Relaxed structures from a DFT study of CHC adsorbed on Al-terminated γ-TiAl(110)

They can include metastable forms and reference structures, such as a clean host or a free molecule. Learned potentials proposed many of the starting structures, and made any amorphous part.

A slab (Al48C2HTi36), relaxed in rev-vdW-DF2 with the first 48 atoms held:
87
Lattice="12.1905 0 0 -4.0635 11.2331 0 0 0 22.5" pbc="T T F"
Al 0 1.404 6
Al 4.064 1.404 6
Al 8.127 1.404 6
Al 0 4.212 6
Al 4.064 4.212 6
Al 8.127 4.212 6
Al 0 7.021 6
Al 4.064 7.021 6
Al 8.127 7.021 6
Al 0 9.829 6
Al 4.064 9.829 6
Al 8.127 9.829 6
Ti 2.032 0 7.404
Ti 6.095 0 7.404
Ti 10.159 0 7.404
Ti 2.032 2.808 7.404
Ti 6.095 2.808 7.404
Ti 10.159 2.808 7.404
Ti -2.032 5.617 7.404
Ti 2.032 5.617 7.404
Ti 6.095 5.617 7.404
Ti -2.032 8.425 7.404
Ti 2.032 8.425 7.404
Ti 6.095 8.425 7.404
Al 0 1.404 8.808
Al 4.064 1.404 8.808
Al 8.127 1.404 8.808
Al 0 4.212 8.808
Al 4.064 4.212 8.808
Al 8.127 4.212 8.808
Al 0 7.021 8.808
Al 4.064 7.021 8.808
Al 8.127 7.021 8.808
Al 0 9.829 8.808
Al 4.064 9.829 8.808
Al 8.127 9.829 8.808
Ti 2.032 0 10.212
Ti 6.095 0 10.212
Ti 10.159 0 10.212
Ti 2.032 2.808 10.212
Ti 6.095 2.808 10.212
Ti 10.159 2.808 10.212
Ti -2.032 5.617 10.212
Ti 2.032 5.617 10.212
Ti 6.095 5.617 10.212
Ti -2.032 8.425 10.212
Ti 2.032 8.425 10.212
Ti 6.095 8.425 10.212
Al -0.009 1.421 11.632
Al 4.077 1.384 11.627
Al 8.138 1.407 11.635
Al 0.006 4.231 11.635
Al 4.093 4.191 11.61
Al 8.116 4.216 11.628
Al 4.067 7.025 11.635
Al 8.104 7.035 11.636
Al 0.006 9.81 11.65
Al 4.064 9.835 11.634
Al 8.111 9.833 11.634
Al -0.014 7.01 11.654
Ti 1.999 0.003 13.028
Ti 10.173 0.023 13.049
Ti 2.066 2.784 13.003
Ti 6.113 2.795 13.021
Ti 2.101 5.53 13.023
Ti 10.072 5.639 13.009
Ti 10.163 2.864 13.08
Ti 6.065 5.628 13.074
Ti -2.054 8.443 13.063
Ti 2.05 8.367 13.142
Ti 6.059 8.435 13.073
Ti 2.053 11.218 13.057
Al 4.137 4.151 14.34
Al 0.038 4.293 14.342
Al 0.02 1.442 14.369
Al 4.078 1.392 14.351
Al 8.132 1.425 14.359
Al 8.101 4.23 14.363
Al 8.108 7.038 14.37
Al 8.111 9.842 14.357
Al -0.034 9.884 14.357
Al 4.106 9.872 14.364
Al 4.074 7.021 14.461
Al -0.209 7.165 14.534
C 1.898 6.961 14.59
C 1.217 5.845 15.185
H 1.519 5.459 16.17

A slab (Al48C2HTi36), relaxed in rev-vdW-DF2 with the first 48 atoms held:
87
Lattice="12.1905 0 0 -4.0635 11.2331 0 0 0 22.5" pbc="T T F"
Al 0 1.404 6
Al 4.064 1.404 6
Al 8.127 1.404 6
Al 0 4.212 6
Al 4.064 4.212 6
Al 8.127 4.212 6
Al 0 7.021 6
Al 4.064 7.021 6
Al 8.127 7.021 6
Al 0 9.829 6
Al 4.064 9.829 6
Al 8.127 9.829 6
Ti 2.032 0 7.404
Ti 6.095 0 7.404
Ti 10.159 0 7.404
Ti 2.032 2.808 7.404
Ti 6.095 2.808 7.404
Ti 10.159 2.808 7.404
Ti -2.032 5.617 7.404
Ti 2.032 5.617 7.404
Ti 6.095 5.617 7.404
Ti -2.032 8.425 7.404
Ti 2.032 8.425 7.404
Ti 6.095 8.425 7.404
Al 0 1.404 8.808
Al 4.064 1.404 8.808
Al 8.127 1.404 8.808
Al 0 4.212 8.808
Al 4.064 4.212 8.808
Al 8.127 4.212 8.808
Al 0 7.021 8.808
Al 4.064 7.021 8.808
Al 8.127 7.021 8.808
Al 0 9.829 8.808
Al 4.064 9.829 8.808
Al 8.127 9.829 8.808
Ti 2.032 0 10.212
Ti 6.095 0 10.212
Ti 10.159 0 10.212
Ti 2.032 2.808 10.212
Ti 6.095 2.808 10.212
Ti 10.159 2.808 10.212
Ti -2.032 5.617 10.212
Ti 2.032 5.617 10.212
Ti 6.095 5.617 10.212
Ti -2.032 8.425 10.212
Ti 2.032 8.425 10.212
Ti 6.095 8.425 10.212
Al -0.007 1.443 11.601
Al 4.074 1.372 11.642
Al 8.169 1.438 11.597
Al 0.038 4.233 11.638
Al 4.051 4.208 11.645
Al 8.119 4.208 11.624
Al 8.108 6.994 11.602
Al 4.098 9.801 11.628
Al 8.098 9.819 11.589
Al 4.037 7.042 11.659
Al 0.019 7.06 11.662
Al -0.04 9.857 11.704
Ti 1.841 0.017 12.995
Ti 10.191 0.032 12.997
Ti 10.199 2.859 13.009
Ti 6.081 5.603 13.036
Ti 10.155 5.602 12.997
Ti -2.141 8.399 12.985
Ti 6.158 8.393 13.045
Ti 6.417 0.052 13.137
Ti 2.078 2.773 13.096
Ti 6.096 2.779 13.05
Ti 2.03 5.684 13.093
Ti 1.99 8.606 13.298
Al 4.159 1.12 14.298
Al 8.139 4.227 14.344
Al 8.12 6.976 14.349
Al -0.03 1.443 14.365
Al 8.283 1.524 14.387
Al 0.011 4.231 14.356
Al 4.088 4.203 14.385
Al -0.108 7.002 14.375
Al 4.113 7.035 14.356
Al 4.347 9.826 14.411
Al 8.098 9.823 14.364
Al -0.624 9.699 14.597
C 1.179 10.401 14.566
C 2.439 10.021 15.046
H 2.626 9.979 16.134
